Relaxed structures: Pb in Pt

A learned potential found and relaxed each structure, and DFT relaxed its atoms further wherever its forces called for that.

A periodic bicrystal of Pt with high-angle grain boundaries, with one Pb atom (PbPt99), relaxed in r2SCAN:
100
Lattice="8.3576 -2.7859 0 2.7859 8.3576 0 0 0 20.2547" pbc="T T T"
Pt 5.55 0.042 0.006
Pt 5.563 2.811 -0.002
Pt 4.116 -1.364 1.913
Pt 9.74 1.384 1.918
Pt 1.406 1.363 1.978
Pt 6.916 1.439 1.992
Pt 4.193 1.472 1.983
Pt 4.211 4.199 1.987
Pt 6.94 4.176 1.987
Pt 9.709 4.197 1.987
Pt 4.079 6.985 1.992
Pb 6.985 -1.424 2.093
Pt 2.81 0.031 3.889
Pt 5.496 0.012 3.926
Pt 8.381 0.108 3.94
Pt 2.748 2.796 3.905
Pt 8.408 2.796 3.906
Pt 2.779 5.524 3.909
Pt 5.509 5.657 3.91
Pt 8.216 5.522 3.962
Pt 5.583 2.823 4.253
Pt 2.824 8.343 4.315
Pt 4.182 -1.365 5.931
Pt 1.436 4.212 5.963
Pt 8.072 -0.851 6.288
Pt 1.942 0.343 6.28
Pt 5.945 0.907 6.277
Pt 3.691 2.484 6.267
Pt 7.509 3.142 6.271
Pt 5.273 4.716 6.278
Pt 9.258 5.29 6.289
Pt 3.125 6.449 6.285
Pt 6.113 -1.062 8.171
Pt 3.9 0.532 8.165
Pt 7.878 1.107 8.178
Pt 1.735 2.287 8.178
Pt 5.6 2.802 8.246
Pt 9.467 3.323 8.178
Pt 3.332 4.504 8.184
Pt 7.297 5.076 8.175
Pt 5.081 6.674 8.176
Pt 0.029 0.015 8.251
Pt 4.204 -1.375 10.146
Pt 8.123 -0.81 10.148
Pt 1.987 0.277 10.148
Pt 5.857 0.839 10.144
Pt 3.64 2.54 10.15
Pt 7.556 3.061 10.149
Pt 5.336 4.762 10.149
Pt 9.207 5.329 10.147
Pt 1.42 4.194 10.154
Pt 3.069 6.414 10.153
Pt 0.019 0.015 12.048
Pt 5.594 2.797 12.046
Pt 6.107 -1.069 12.124
Pt 3.894 0.529 12.123
Pt 7.863 1.095 12.123
Pt 1.725 2.285 12.123
Pt 9.461 3.315 12.127
Pt 3.321 4.505 12.125
Pt 7.296 5.073 12.119
Pt 5.081 6.673 12.121
Pt 8.052 -0.864 14.021
Pt 1.925 0.343 14.017
Pt 5.913 0.889 14.024
Pt 3.682 2.477 14.017
Pt 7.49 3.126 14.016
Pt 5.268 4.708 14.011
Pt 9.248 5.266 14.023
Pt 3.132 6.472 14.017
Pt 4.19 -1.377 14.366
Pt 9.753 1.408 14.359
Pt 8.358 -2.768 16.033
Pt 5.57 2.799 16.025
Pt 2.838 0.027 16.378
Pt 5.572 -0.042 16.382
Pt 8.334 0.075 16.382
Pt 2.71 2.793 16.361
Pt 8.414 2.807 16.372
Pt 2.783 5.53 16.359
Pt 8.291 5.579 16.377
Pt 5.551 5.652 16.363
Pt 6.933 4.13 18.248
Pt 4.161 -1.371 18.349
Pt 6.996 -1.383 18.285
Pt 1.38 1.359 18.276
Pt 6.904 1.401 18.281
Pt 9.758 1.422 18.332
Pt 4.165 1.475 18.26
Pt 4.216 4.195 18.265
Pt 9.736 4.244 18.27
Pt 4.119 6.971 18.256
Pt 2.749 0.012 20.247
Pt 8.361 0 20.241
Pt 8.322 2.788 20.245
Pt 5.548 5.572 20.249
Pt 8.33 5.58 20.234
Pt 11.126 5.571 20.241
Pt 2.8 2.813 20.251
Pt 2.757 5.602 20.251
